Relaxed structures from a DFT study of these cases:
- a 2-atom Ir cluster on hydroxylated α-Al2O3(0001), with 15.3 bridging OH per nm²
- a single Ir adatom on hydroxylated α-Al2O3(0001), with 15.3 bridging OH per nm²
- a 3-atom Ir cluster on hydroxylated α-Al2O3(0001), with 15.3 bridging OH per nm²
- a 4-atom Ir cluster on hydroxylated α-Al2O3(0001), with 15.3 bridging OH per nm²
- a 5-atom Ir cluster on hydroxylated α-Al2O3(0001), with 15.3 bridging OH per nm²
- a 6-atom Ir cluster on hydroxylated α-Al2O3(0001), with 15.3 bridging OH per nm²

They can include metastable forms and reference structures, such as a clean host or a free molecule. Learned potentials proposed many of the starting structures, and made any amorphous part.

A slab (Al49H21Ir2O84, net moment 4 μB), relaxed in rev-vdW-DF2 with the first 35 atoms held:
156
Lattice="12.5758 0 0 -6.2879 10.891 0 0 0 26" pbc="T T F"
Al 0.001 0 2
Al 8.085 1.556 2
Al 3.594 3.112 2
Al -0.897 4.668 2
Al 7.187 6.224 2
Al 2.696 7.78 2
Al -1.796 9.336 2
O 11.002 0.59 2.137
O 1.299 1.069 2.137
O 3.871 1.453 2.137
O 6.511 2.146 2.137
O 9.383 2.625 2.137
O -0.621 3.009 2.137
O 2.019 3.702 2.137
O 4.892 4.181 2.137
O 7.464 4.565 2.137
O -2.472 5.258 2.137
O 0.401 5.737 2.137
O 2.972 6.121 2.137
O 5.612 6.814 2.137
O -4.091 7.293 2.137
O -1.519 7.677 2.137
O 1.121 8.369 2.137
O 3.994 8.848 2.137
O 6.565 9.233 2.137
O -3.37 9.925 2.137
O -0.498 10.404 2.137
O 2.074 10.788 2.137
Al 5.39 1.038 3.002
Al 0.899 2.594 3.002
Al 8.984 4.149 3.002
Al 4.492 5.705 3.002
Al 0.001 7.261 3.002
Al -4.49 8.817 3.002
Al 3.594 10.373 3.002
Al 2.695 0.519 3.3
Al 10.78 2.075 3.301
Al 6.289 3.631 3.3
Al 1.797 5.186 3.3
Al -2.694 6.742 3.301
Al 5.392 8.298 3.299
Al 0.897 9.855 3.299
O 4.272 0.067 4.297
O 6.789 0.557 4.297
O 9.598 0.932 4.3
O -0.218 1.622 4.3
O 2.296 2.114 4.296
O 5.107 2.49 4.297
O 7.867 3.178 4.3
O 10.382 3.668 4.299
O 0.616 4.047 4.298
O 3.375 4.735 4.3
O 5.891 5.225 4.298
O 8.702 5.601 4.298
O -1.115 6.29 4.301
O 1.399 6.782 4.299
O 4.212 7.158 4.298
O 6.968 7.845 4.3
O -3.093 8.335 4.296
O -0.28 8.713 4.301
O 2.477 9.402 4.299
O 4.991 9.891 4.299
O -4.774 10.268 4.297
Al 0.003 -0.001 5.18
Al 8.084 1.556 5.181
Al 3.592 3.111 5.18
Al -0.897 4.666 5.182
Al 7.19 6.221 5.181
Al 2.699 7.779 5.165
Al -1.8 9.334 5.178
Al 5.383 1.045 5.635
Al 0.895 2.593 5.641
Al 8.981 4.147 5.643
Al 4.494 5.701 5.639
Al -0.003 7.262 5.643
Al -4.495 8.815 5.642
Al 3.595 10.375 5.635
O 8.359 0.106 6.508
O 11.186 0.479 6.504
O 1.115 0.962 6.504
O 3.865 1.676 6.5
O 6.696 2.034 6.502
O 9.199 2.512 6.507
O -0.623 3.232 6.505
O 2.201 3.591 6.507
O 4.708 4.073 6.504
O 7.461 4.785 6.503
O -2.288 5.146 6.508
O 0.219 5.633 6.508
O 2.966 6.338 6.494
O 5.796 6.702 6.506
O 8.302 7.186 6.506
O -1.523 7.899 6.502
O 1.314 8.27 6.515
O 3.808 8.742 6.51
O 6.561 9.454 6.503
O -3.189 9.812 6.506
O -0.694 10.301 6.491
Al 2.697 0.516 7.438
Al 10.784 2.072 7.442
Al 6.291 3.627 7.44
Al 1.795 5.177 7.445
Al -2.692 6.74 7.442
Al 5.403 8.294 7.445
Al 0.866 9.867 7.406
Al 2.693 7.765 7.741
Al 12.558 0.021 7.776
Al 8.064 1.575 7.783
Al 3.571 3.131 7.778
Al -0.923 4.687 7.782
Al 7.166 6.242 7.779
Al -1.823 9.352 7.78
O 6.921 0.437 8.64
O 9.61 1.069 8.618
O 5.115 2.64 8.626
O 0.622 4.206 8.633
O 8.709 5.752 8.628
O 4.221 7.306 8.621
O -0.259 8.876 8.609
H 3.13 9.987 8.624
O -4.766 10.417 8.625
H 4.836 0.613 8.707
O -0.417 1.544 8.69
O 2.432 2 8.667
H 0.346 2.164 8.721
O 7.666 3.099 8.691
O 10.514 3.552 8.666
H 8.429 3.72 8.721
O 3.172 4.659 8.686
O 6.027 5.111 8.668
H 3.935 5.279 8.718
O -1.316 6.215 8.69
O 1.542 6.69 8.666
H -0.553 6.836 8.717
O 6.77 7.771 8.688
O -2.949 8.222 8.676
H 7.529 8.395 8.721
O 2.365 9.348 8.703
O 5.116 9.786 8.655
O -2.215 10.882 8.683
H 2.821 1.716 9.509
H 5.283 2.893 9.544
H -1.688 3.267 9.516
H 6.413 4.83 9.512
H 8.877 6.011 9.545
H 1.897 6.439 9.535
H -2.554 7.941 9.517
H 5.443 9.525 9.531
H -4.598 10.665 9.544
H 7.177 0.199 9.555
H 9.768 1.266 9.553
H 0.789 4.464 9.551
H 4.359 7.533 9.553
H -0.087 9.084 9.551
Ir 2.015 9.214 10.809
Ir 1.53 9.141 12.997

A slab (Al49H21Ir3O84, net moment 3 μB), relaxed in r2SCAN+rVV10 with the first 35 atoms held:
157
Lattice="12.5758 0 0 -6.2879 10.891 0 0 0 26" pbc="T T F"
Al 0.001 0 2
Al 8.085 1.556 2
Al 3.594 3.112 2
Al -0.897 4.668 2
Al 7.187 6.224 2
Al 2.696 7.78 2
Al -1.796 9.336 2
O 11.002 0.59 2.137
O 1.299 1.069 2.137
O 3.871 1.453 2.137
O 6.511 2.146 2.137
O 9.383 2.625 2.137
O -0.621 3.009 2.137
O 2.019 3.702 2.137
O 4.892 4.181 2.137
O 7.464 4.565 2.137
O -2.472 5.258 2.137
O 0.401 5.737 2.137
O 2.972 6.121 2.137
O 5.612 6.814 2.137
O -4.091 7.293 2.137
O -1.519 7.677 2.137
O 1.121 8.369 2.137
O 3.994 8.848 2.137
O 6.565 9.233 2.137
O -3.37 9.925 2.137
O -0.498 10.404 2.137
O 2.074 10.788 2.137
Al 5.39 1.038 3.002
Al 0.899 2.594 3.002
Al 8.984 4.149 3.002
Al 4.492 5.705 3.002
Al 0.001 7.261 3.002
Al -4.49 8.817 3.002
Al 3.594 10.373 3.002
Al 2.697 0.519 3.275
Al 10.778 2.076 3.276
Al 6.288 3.632 3.279
Al 1.798 5.188 3.278
Al -2.694 6.742 3.279
Al 5.39 8.296 3.279
Al 0.9 9.853 3.279
O 4.28 0.06 4.279
O 6.789 0.556 4.282
O 9.596 0.934 4.282
O -0.221 1.621 4.271
O 2.298 2.114 4.272
O 5.105 2.486 4.276
O 7.868 3.177 4.278
O 10.382 3.672 4.278
O 0.608 4.043 4.277
O 3.38 4.733 4.274
O 5.892 5.227 4.276
O 8.699 5.601 4.279
O -1.114 6.289 4.28
O 1.4 6.783 4.279
O 4.208 7.157 4.277
O 6.974 7.843 4.277
O -3.091 8.341 4.281
O -0.281 8.713 4.282
O 2.48 9.4 4.281
O 4.989 9.9 4.276
O -4.769 10.267 4.277
Al 0.002 -0.001 5.133
Al 3.594 3.112 5.149
Al 8.083 1.557 5.152
Al -0.902 4.67 5.156
Al 7.185 6.223 5.157
Al 2.7 7.776 5.158
Al -1.79 9.332 5.151
Al 5.392 1.036 5.609
Al 0.894 2.603 5.596
Al 8.975 4.157 5.609
Al 4.492 5.7 5.613
Al 0.005 7.256 5.614
Al -4.488 8.813 5.613
Al 3.59 10.371 5.615
O 1.089 0.962 6.433
O 2.21 3.592 6.441
O 6.551 9.448 6.437
O 8.366 0.122 6.474
O 11.18 0.49 6.488
O 3.87 1.655 6.458
O 6.696 2.03 6.468
O 9.191 2.525 6.461
O -0.625 3.215 6.471
O 4.709 4.065 6.462
O 7.463 4.788 6.467
O -2.287 5.138 6.472
O 0.215 5.621 6.466
O 2.976 6.343 6.463
O 5.797 6.698 6.466
O 8.304 7.188 6.469
O -1.517 7.896 6.465
O 1.308 8.256 6.471
O 3.809 8.744 6.47
O -3.164 9.824 6.476
O -0.684 10.303 6.493
Al 2.662 0.532 7.347
Al 10.748 2.087 7.374
Al 6.29 3.626 7.404
Al 1.807 5.178 7.392
Al -2.692 6.733 7.403
Al 5.389 8.287 7.399
Al 0.915 9.848 7.407
Al 8.061 1.572 7.723
Al 3.579 3.124 7.719
Al -0.91 4.686 7.732
Al 7.165 6.239 7.731
Al 2.677 7.791 7.733
Al -1.796 9.327 7.718
Al 6.28 10.87 7.686
O 2.417 1.994 8.503
H 0.393 2.203 8.533
O 0.635 4.189 8.546
O -4.743 10.408 8.474
O 6.937 0.445 8.611
O 9.613 1.127 8.596
O -0.338 1.55 8.65
O 5.115 2.636 8.553
O 7.665 3.093 8.626
O -2.021 3.54 8.616
O 3.17 4.639 8.618
O 6.032 5.107 8.601
O 8.708 5.768 8.573
O -1.321 6.203 8.626
O 1.544 6.657 8.6
O 4.217 7.327 8.574
O 6.762 7.764 8.617
O -2.937 8.235 8.607
O -0.261 8.868 8.57
O 2.278 9.316 8.633
O 5.152 9.792 8.608
H 4.902 0.627 8.664
H 8.405 3.722 8.658
H 3.926 5.249 8.665
H -0.565 6.813 8.666
H 7.509 8.385 8.659
H 3.034 9.922 8.687
O -2.131 10.878 8.729
H -4.574 10.548 9.433
H 7.277 0.193 9.473
H 9.672 1.493 9.482
H 2.524 1.825 9.462
H 5.234 2.772 9.495
H -1.664 3.315 9.483
H 0.83 4.285 9.48
H 6.359 4.838 9.463
H 8.872 5.996 9.489
H 1.886 6.375 9.452
H 4.389 7.573 9.483
H -2.63 7.984 9.482
H -0.071 9.051 9.49
H 5.527 9.568 9.469
Ir 3.444 0.09 10.728
Ir -0.042 1.177 10.765
Ir 1.975 1.398 11.825

A slab (Al49H21Ir3O84, net moment 1 μB), relaxed in r2SCAN+rVV10 with the first 35 atoms held:
157
Lattice="12.5758 0 0 -6.2879 10.891 0 0 0 26" pbc="T T F"
Al 0.001 0 2
Al 8.085 1.556 2
Al 3.594 3.112 2
Al -0.897 4.668 2
Al 7.187 6.224 2
Al 2.696 7.78 2
Al -1.796 9.336 2
O 11.002 0.59 2.137
O 1.299 1.069 2.137
O 3.871 1.453 2.137
O 6.511 2.146 2.137
O 9.383 2.625 2.137
O -0.621 3.009 2.137
O 2.019 3.702 2.137
O 4.892 4.181 2.137
O 7.464 4.565 2.137
O -2.472 5.258 2.137
O 0.401 5.737 2.137
O 2.972 6.121 2.137
O 5.612 6.814 2.137
O -4.091 7.293 2.137
O -1.519 7.677 2.137
O 1.121 8.369 2.137
O 3.994 8.848 2.137
O 6.565 9.233 2.137
O -3.37 9.925 2.137
O -0.498 10.404 2.137
O 2.074 10.788 2.137
Al 5.39 1.038 3.002
Al 0.899 2.594 3.002
Al 8.984 4.149 3.002
Al 4.492 5.705 3.002
Al 0.001 7.261 3.002
Al -4.49 8.817 3.002
Al 3.594 10.373 3.002
Al 2.696 0.52 3.281
Al 10.781 2.075 3.278
Al 6.289 3.629 3.279
Al 1.797 5.186 3.28
Al -2.691 6.742 3.278
Al 5.389 8.299 3.278
Al 0.898 9.854 3.278
O 4.275 0.065 4.28
O 6.787 0.561 4.277
O 9.595 0.933 4.276
O -0.214 1.621 4.278
O 2.299 2.114 4.28
O 5.106 2.49 4.279
O 7.869 3.178 4.279
O 10.383 3.67 4.276
O 0.617 4.043 4.278
O 3.379 4.733 4.281
O 5.89 5.233 4.283
O 8.702 5.601 4.277
O -1.113 6.287 4.28
O 1.399 6.782 4.275
O 4.211 7.156 4.284
O 6.97 7.843 4.28
O -3.094 8.337 4.279
O -0.285 8.711 4.278
O 2.475 9.402 4.274
O 4.993 9.894 4.277
O -4.778 10.265 4.282
Al 7.193 6.223 5.138
Al 2.688 7.779 5.148
Al -0.002 0.003 5.153
Al 8.082 1.557 5.153
Al 3.596 3.111 5.156
Al -0.893 4.664 5.154
Al -1.794 9.333 5.157
Al 5.388 1.036 5.613
Al 0.9 2.59 5.614
Al 8.989 4.146 5.608
Al 4.489 5.707 5.615
Al -0.006 7.258 5.613
Al -4.489 8.818 5.605
Al 3.584 10.384 5.602
O 7.457 4.782 6.447
O 3.784 8.745 6.438
O 8.359 0.122 6.462
O 11.191 0.478 6.455
O 1.115 0.953 6.468
O 3.874 1.678 6.467
O 6.694 2.033 6.468
O 9.199 2.518 6.464
O -0.618 3.228 6.463
O 2.207 3.587 6.47
O 4.71 4.081 6.47
O -2.282 5.142 6.463
O 0.22 5.628 6.465
O 2.973 6.344 6.465
O 5.807 6.719 6.497
O 8.294 7.187 6.473
O -1.523 7.897 6.466
O 1.3 8.251 6.468
O 6.564 9.432 6.476
O -3.186 9.811 6.466
O -0.684 10.296 6.466
Al 5.328 8.319 7.346
Al 2.704 0.514 7.395
Al 10.785 2.068 7.389
Al 6.287 3.623 7.396
Al 1.801 5.182 7.396
Al -2.678 6.733 7.407
Al 0.898 9.85 7.391
Al 12.561 0.015 7.731
Al 8.065 1.575 7.724
Al 3.572 3.13 7.73
Al -0.913 4.682 7.725
Al 7.2 6.199 7.687
Al 2.668 7.792 7.724
Al -1.814 9.347 7.732
O 8.723 5.752 8.546
H 7.626 8.47 8.529
O 5.139 9.764 8.543
O 6.936 0.444 8.606
O 9.606 1.094 8.568
O -0.422 1.532 8.629
O 2.445 1.992 8.606
O 5.115 2.669 8.577
O 7.663 3.1 8.621
O -2.042 3.548 8.604
O 0.627 4.206 8.57
O 3.174 4.652 8.629
O 6.058 5.137 8.612
O -1.312 6.202 8.625
O 1.559 6.662 8.621
O 4.234 7.35 8.564
O -2.96 8.223 8.586
O -0.272 8.874 8.565
O 2.274 9.322 8.618
H 3.02 9.944 8.63
O -4.759 10.413 8.56
O -2.215 10.871 8.628
H 4.83 0.59 8.659
H 0.33 2.147 8.663
H 8.414 3.716 8.653
H 3.923 5.27 8.67
H -0.569 6.825 8.667
O 6.913 7.797 8.684
H 7.313 0.163 9.443
H 2.811 1.711 9.448
H -1.663 3.278 9.444
H 9.772 1.356 9.473
H 5.276 2.924 9.485
H 0.789 4.469 9.476
H 6.424 4.872 9.461
H 8.87 5.947 9.489
H 1.958 6.389 9.451
H 4.322 7.642 9.492
H -2.751 7.963 9.491
H -0.114 9.099 9.482
H 5.183 9.588 9.503
H -4.615 10.604 9.488
Ir 6.84 7.666 10.705
Ir 5.059 8.527 11.662
Ir 8.557 6.742 11.784

A slab (Al49H21Ir3O84, net moment 3 μB), relaxed in r2SCAN+rVV10 with the first 35 atoms held:
157
Lattice="12.5758 0 0 -6.2879 10.891 0 0 0 26" pbc="T T F"
Al 0.001 0 2
Al 8.085 1.556 2
Al 3.594 3.112 2
Al -0.897 4.668 2
Al 7.187 6.224 2
Al 2.696 7.78 2
Al -1.796 9.336 2
O 11.002 0.59 2.137
O 1.299 1.069 2.137
O 3.871 1.453 2.137
O 6.511 2.146 2.137
O 9.383 2.625 2.137
O -0.621 3.009 2.137
O 2.019 3.702 2.137
O 4.892 4.181 2.137
O 7.464 4.565 2.137
O -2.472 5.258 2.137
O 0.401 5.737 2.137
O 2.972 6.121 2.137
O 5.612 6.814 2.137
O -4.091 7.293 2.137
O -1.519 7.677 2.137
O 1.121 8.369 2.137
O 3.994 8.848 2.137
O 6.565 9.233 2.137
O -3.37 9.925 2.137
O -0.498 10.404 2.137
O 2.074 10.788 2.137
Al 5.39 1.038 3.002
Al 0.899 2.594 3.002
Al 8.984 4.149 3.002
Al 4.492 5.705 3.002
Al 0.001 7.261 3.002
Al -4.49 8.817 3.002
Al 3.594 10.373 3.002
Al 2.698 0.52 3.277
Al 10.78 2.076 3.278
Al 6.288 3.63 3.282
Al 1.798 5.186 3.282
Al -2.693 6.742 3.279
Al 5.389 8.297 3.278
Al 0.898 9.854 3.278
O 4.278 0.066 4.276
O 6.788 0.561 4.276
O 9.595 0.936 4.278
O -0.213 1.626 4.27
O 2.298 2.115 4.279
O 5.107 2.49 4.279
O 7.868 3.181 4.284
O 10.383 3.669 4.284
O 0.613 4.042 4.285
O 3.379 4.731 4.282
O 5.891 5.23 4.286
O 8.701 5.602 4.287
O -1.115 6.285 4.283
O 1.398 6.778 4.277
O 4.21 7.152 4.279
O 6.973 7.839 4.28
O -3.094 8.334 4.278
O -0.285 8.708 4.276
O 2.474 9.403 4.27
O 4.99 9.899 4.272
O -4.773 10.268 4.271
Al 0.003 0.006 5.125
Al 2.689 7.78 5.146
Al -1.792 9.333 5.149
Al 8.08 1.555 5.155
Al 3.598 3.11 5.158
Al -0.898 4.666 5.16
Al 7.19 6.222 5.158
Al 5.39 1.036 5.613
Al 0.903 2.595 5.612
Al 8.978 4.152 5.614
Al 4.487 5.703 5.616
Al -0.004 7.254 5.615
Al -4.483 8.816 5.601
Al 3.587 10.383 5.604
O 11.205 0.516 6.442
O 3.784 8.732 6.418
O 6.555 9.437 6.425
O -3.172 9.813 6.442
O 8.36 0.122 6.458
O 1.109 0.962 6.462
O 3.871 1.678 6.463
O 6.694 2.033 6.472
O 9.188 2.521 6.467
O -0.614 3.208 6.49
O 2.207 3.587 6.471
O 4.71 4.077 6.472
O 7.46 4.795 6.473
O -2.284 5.135 6.477
O 0.216 5.618 6.471
O 2.972 6.339 6.468
O 5.803 6.711 6.492
O 8.289 7.194 6.494
O -1.523 7.891 6.465
O 1.299 8.247 6.464
O -0.676 10.294 6.46
Al 5.343 8.306 7.337
Al 2.714 0.513 7.386
Al 10.752 2.075 7.37
Al 6.287 3.628 7.4
Al 1.805 5.179 7.402
Al -2.681 6.733 7.407
Al 0.902 9.845 7.389
Al 8.06 1.571 7.737
Al 3.57 3.124 7.738
Al -0.903 4.677 7.739
Al 7.167 6.238 7.739
Al 2.671 7.788 7.724
Al -1.809 9.352 7.718
Al 6.29 10.87 7.668
O 5.045 9.798 8.413
O 9.625 1.109 8.548
H 7.619 8.394 8.541
O -4.735 10.394 8.476
O 6.944 0.436 8.615
O 2.427 1.988 8.594
O 5.115 2.659 8.571
O 7.658 3.098 8.627
O -2.019 3.522 8.601
O 0.633 4.201 8.582
O 3.174 4.647 8.634
O 6.042 5.128 8.628
O 8.706 5.77 8.585
O -1.323 6.195 8.636
O 1.554 6.66 8.614
O 4.233 7.35 8.567
O -2.955 8.229 8.584
O -0.275 8.872 8.566
O 2.274 9.319 8.604
H 3.034 9.925 8.596
O -2.211 10.872 8.613
H 4.829 0.594 8.658
H 0.433 2.054 8.749
H 8.412 3.71 8.657
H 3.927 5.26 8.675
H -0.579 6.819 8.679
O 6.828 7.829 8.707
O -0.341 1.448 8.786
H 5.126 9.669 9.393
H -4.633 10.483 9.438
H 7.32 0.153 9.452
H 9.848 1.151 9.483
H 2.703 1.698 9.469
H 5.276 2.868 9.491
H -1.74 3.268 9.483
H 0.803 4.453 9.489
H 6.407 4.835 9.466
H 8.893 5.996 9.496
H 1.936 6.399 9.456
H 4.41 7.65 9.472
H -2.687 8.031 9.484
H -0.118 9.118 9.477
Ir 6.494 8.74 10.715
Ir 12.337 0.404 10.757
Ir 6.141 9.962 12.649

A slab (Al49H21Ir3O84, net moment 3 μB), relaxed in r2SCAN+rVV10 with the first 35 atoms held:
157
Lattice="12.5758 0 0 -6.2879 10.891 0 0 0 26" pbc="T T F"
Al 0.001 0 2
Al 8.085 1.556 2
Al 3.594 3.112 2
Al -0.897 4.668 2
Al 7.187 6.224 2
Al 2.696 7.78 2
Al -1.796 9.336 2
O 11.002 0.59 2.137
O 1.299 1.069 2.137
O 3.871 1.453 2.137
O 6.511 2.146 2.137
O 9.383 2.625 2.137
O -0.621 3.009 2.137
O 2.019 3.702 2.137
O 4.892 4.181 2.137
O 7.464 4.565 2.137
O -2.472 5.258 2.137
O 0.401 5.737 2.137
O 2.972 6.121 2.137
O 5.612 6.814 2.137
O -4.091 7.293 2.137
O -1.519 7.677 2.137
O 1.121 8.369 2.137
O 3.994 8.848 2.137
O 6.565 9.233 2.137
O -3.37 9.925 2.137
O -0.498 10.404 2.137
O 2.074 10.788 2.137
Al 5.39 1.038 3.002
Al 0.899 2.594 3.002
Al 8.984 4.149 3.002
Al 4.492 5.705 3.002
Al 0.001 7.261 3.002
Al -4.49 8.817 3.002
Al 3.594 10.373 3.002
Al 2.699 0.52 3.277
Al 10.779 2.077 3.278
Al 6.289 3.63 3.281
Al 1.797 5.186 3.281
Al -2.692 6.742 3.279
Al 5.389 8.297 3.278
Al 0.898 9.854 3.278
O 4.28 0.064 4.276
O 6.79 0.56 4.277
O 9.595 0.935 4.28
O -0.214 1.625 4.271
O 2.299 2.114 4.278
O 5.108 2.489 4.278
O 7.867 3.182 4.281
O 10.383 3.67 4.283
O 0.614 4.041 4.285
O 3.38 4.73 4.282
O 5.891 5.231 4.285
O 8.701 5.603 4.285
O -1.113 6.285 4.282
O 1.399 6.777 4.276
O 4.21 7.153 4.28
O 6.971 7.842 4.281
O -3.094 8.334 4.277
O -0.284 8.708 4.276
O 2.475 9.402 4.27
O 4.989 9.901 4.276
O -4.774 10.268 4.273
Al 0.003 0.008 5.128
Al 2.689 7.78 5.144
Al -1.791 9.332 5.15
Al 8.079 1.559 5.159
Al 3.6 3.107 5.157
Al -0.898 4.665 5.162
Al 7.19 6.223 5.157
Al 5.394 1.032 5.614
Al 0.903 2.595 5.611
Al 8.978 4.158 5.614
Al 4.489 5.699 5.615
Al -0.005 7.25 5.614
Al -4.485 8.817 5.602
Al 3.587 10.385 5.602
O 3.781 8.733 6.424
O 6.547 9.441 6.433
O -3.171 9.812 6.44
O 8.366 0.113 6.466
O 11.2 0.519 6.458
O 1.109 0.963 6.46
O 3.874 1.673 6.461
O 6.698 2.025 6.471
O 9.184 2.524 6.46
O -0.612 3.212 6.485
O 2.212 3.58 6.469
O 4.713 4.073 6.47
O 7.458 4.799 6.469
O -2.282 5.141 6.473
O 0.22 5.617 6.471
O 2.972 6.331 6.467
O 5.799 6.713 6.49
O 8.286 7.197 6.492
O -1.521 7.891 6.464
O 1.299 8.24 6.463
O -0.671 10.291 6.462
Al 5.338 8.31 7.335
Al 2.715 0.508 7.385
Al 10.748 2.101 7.368
Al 6.294 3.624 7.396
Al 1.806 5.162 7.403
Al -2.683 6.735 7.408
Al 0.909 9.84 7.393
Al 8.074 1.562 7.744
Al 3.578 3.115 7.737
Al -0.896 4.687 7.747
Al 7.163 6.24 7.737
Al 2.66 7.753 7.717
Al -1.803 9.351 7.717
Al 6.29 10.882 7.672
O 5.01 9.826 8.446
H 7.606 8.411 8.521
O -4.738 10.387 8.471
O 6.968 0.423 8.622
O 9.636 1.241 8.61
O 2.433 1.982 8.592
O 5.122 2.651 8.568
O 7.656 3.101 8.612
O -2.026 3.551 8.575
O 0.638 4.189 8.576
O 3.18 4.637 8.632
O 6.04 5.13 8.627
O 8.701 5.781 8.584
O -1.321 6.205 8.635
O 1.549 6.637 8.615
O 4.233 7.353 8.563
O -2.955 8.234 8.579
O -0.268 8.87 8.568
O 2.277 9.28 8.613
H 3.115 9.762 8.57
O -2.209 10.868 8.612
H 4.825 0.597 8.658
H 8.417 3.703 8.652
H 3.938 5.245 8.673
H -0.583 6.836 8.681
O 6.816 7.844 8.69
O -0.323 1.447 8.801
H 0.446 2.059 8.757
H 10.001 0.46 9.03
H 5.215 9.629 9.408
H -4.637 10.485 9.434
H 7.342 0.169 9.469
H 2.699 1.692 9.469
H 5.287 2.858 9.488
H 10.701 3.227 9.464
H 0.805 4.424 9.489
H 6.411 4.832 9.461
H 8.895 5.988 9.498
H 1.927 6.379 9.459
H 4.409 7.633 9.473
H -2.709 8.043 9.487
H -0.121 9.126 9.478
Ir 6.536 8.717 10.72
Ir -0.174 0.39 10.769
Ir 6.205 9.946 12.657

A slab (Al49H21Ir3O84, net moment 3 μB), relaxed in r2SCAN+rVV10 with the first 35 atoms held:
157
Lattice="12.5758 0 0 -6.2879 10.891 0 0 0 26" pbc="T T F"
Al 0.001 0 2
Al 8.085 1.556 2
Al 3.594 3.112 2
Al -0.897 4.668 2
Al 7.187 6.224 2
Al 2.696 7.78 2
Al -1.796 9.336 2
O 11.002 0.59 2.137
O 1.299 1.069 2.137
O 3.871 1.453 2.137
O 6.511 2.146 2.137
O 9.383 2.625 2.137
O -0.621 3.009 2.137
O 2.019 3.702 2.137
O 4.892 4.181 2.137
O 7.464 4.565 2.137
O -2.472 5.258 2.137
O 0.401 5.737 2.137
O 2.972 6.121 2.137
O 5.612 6.814 2.137
O -4.091 7.293 2.137
O -1.519 7.677 2.137
O 1.121 8.369 2.137
O 3.994 8.848 2.137
O 6.565 9.233 2.137
O -3.37 9.925 2.137
O -0.498 10.404 2.137
O 2.074 10.788 2.137
Al 5.39 1.038 3.002
Al 0.899 2.594 3.002
Al 8.984 4.149 3.002
Al 4.492 5.705 3.002
Al 0.001 7.261 3.002
Al -4.49 8.817 3.002
Al 3.594 10.373 3.002
Al 2.698 0.518 3.275
Al 10.779 2.076 3.277
Al 6.289 3.632 3.279
Al 1.798 5.188 3.279
Al -2.695 6.743 3.281
Al 5.39 8.296 3.28
Al 0.899 9.853 3.281
O 4.282 0.062 4.278
O 6.789 0.556 4.284
O 9.597 0.934 4.286
O -0.222 1.622 4.271
O 2.297 2.113 4.27
O 5.108 2.486 4.275
O 7.869 3.177 4.28
O 10.382 3.67 4.281
O 0.608 4.043 4.278
O 3.381 4.735 4.273
O 5.892 5.226 4.276
O 8.7 5.599 4.281
O -1.115 6.29 4.283
O 1.398 6.783 4.28
O 4.208 7.158 4.278
O 6.973 7.842 4.275
O -3.092 8.338 4.28
O -0.282 8.714 4.285
O 2.478 9.402 4.283
O 4.985 9.902 4.277
O -4.769 10.267 4.275
Al 3.595 3.112 5.142
Al -6.285 10.889 5.131
Al 8.083 1.556 5.154
Al -0.902 4.67 5.156
Al 7.186 6.222 5.154
Al 2.698 7.778 5.157
Al -1.793 9.332 5.154
Al 5.392 1.036 5.611
Al 0.896 2.603 5.598
Al 8.977 4.156 5.61
Al 4.492 5.703 5.611
Al 0.001 7.26 5.618
Al -4.492 8.813 5.613
Al 3.589 10.373 5.618
O 1.085 0.964 6.431
O 2.214 3.602 6.428
O 6.534 9.445 6.42
O 8.363 0.122 6.475
O 11.184 0.497 6.495
O 3.872 1.658 6.452
O 6.697 2.03 6.47
O 9.19 2.525 6.466
O -0.62 3.207 6.48
O 4.713 4.066 6.458
O 7.462 4.786 6.466
O -2.283 5.134 6.476
O 0.214 5.62 6.465
O 2.973 6.345 6.46
O 5.797 6.695 6.463
O 8.305 7.186 6.467
O -1.519 7.898 6.471
O 1.305 8.258 6.473
O 3.807 8.745 6.47
O -3.159 9.824 6.459
O -0.69 10.31 6.504
Al 2.663 0.529 7.336
Al 10.746 2.083 7.371
Al 6.291 3.624 7.402
Al 1.808 5.18 7.386
Al -2.689 6.734 7.406
Al 5.39 8.286 7.397
Al 0.907 9.85 7.41
Al 8.061 1.571 7.73
Al 3.583 3.131 7.705
Al -0.904 4.684 7.734
Al 7.166 6.236 7.726
Al 2.675 7.793 7.731
Al -1.812 9.344 7.733
Al 6.273 10.873 7.69
O -4.739 10.355 8.409
O 2.413 2.008 8.473
O 0.641 4.195 8.548
O 6.945 0.443 8.626
O 9.624 1.115 8.579
H 0.417 2.175 8.561
O 5.11 2.634 8.557
O 7.666 3.092 8.63
O -1.999 3.519 8.62
O 3.173 4.642 8.612
O 6.033 5.104 8.6
O 8.708 5.759 8.573
O -1.322 6.197 8.631
O 1.543 6.659 8.599
O 4.216 7.323 8.572
O 6.762 7.757 8.613
O -2.947 8.228 8.601
H 7.508 8.38 8.635
O -0.275 8.881 8.58
O 2.276 9.315 8.636
O 5.151 9.785 8.606
H 4.815 0.631 8.723
H 8.402 3.726 8.659
H 3.925 5.258 8.659
H -0.569 6.811 8.672
H 3.036 9.919 8.671
O -0.276 1.504 8.763
O -2.21 10.874 8.76
H 2.493 1.847 9.443
H 1.889 6.376 9.448
H -4.593 10.432 9.387
H 7.319 0.17 9.467
H 9.732 1.411 9.484
H 5.218 2.829 9.489
H -1.619 3.274 9.468
H 0.857 4.296 9.476
H 6.37 4.838 9.459
H 8.868 6.007 9.484
H 4.392 7.577 9.478
H -2.663 8.016 9.493
H -0.099 9.078 9.5
H 5.514 9.585 9.477
Ir 3.129 0.234 10.766
Ir 0.658 1.044 10.758
Ir 1.863 0.595 12.678
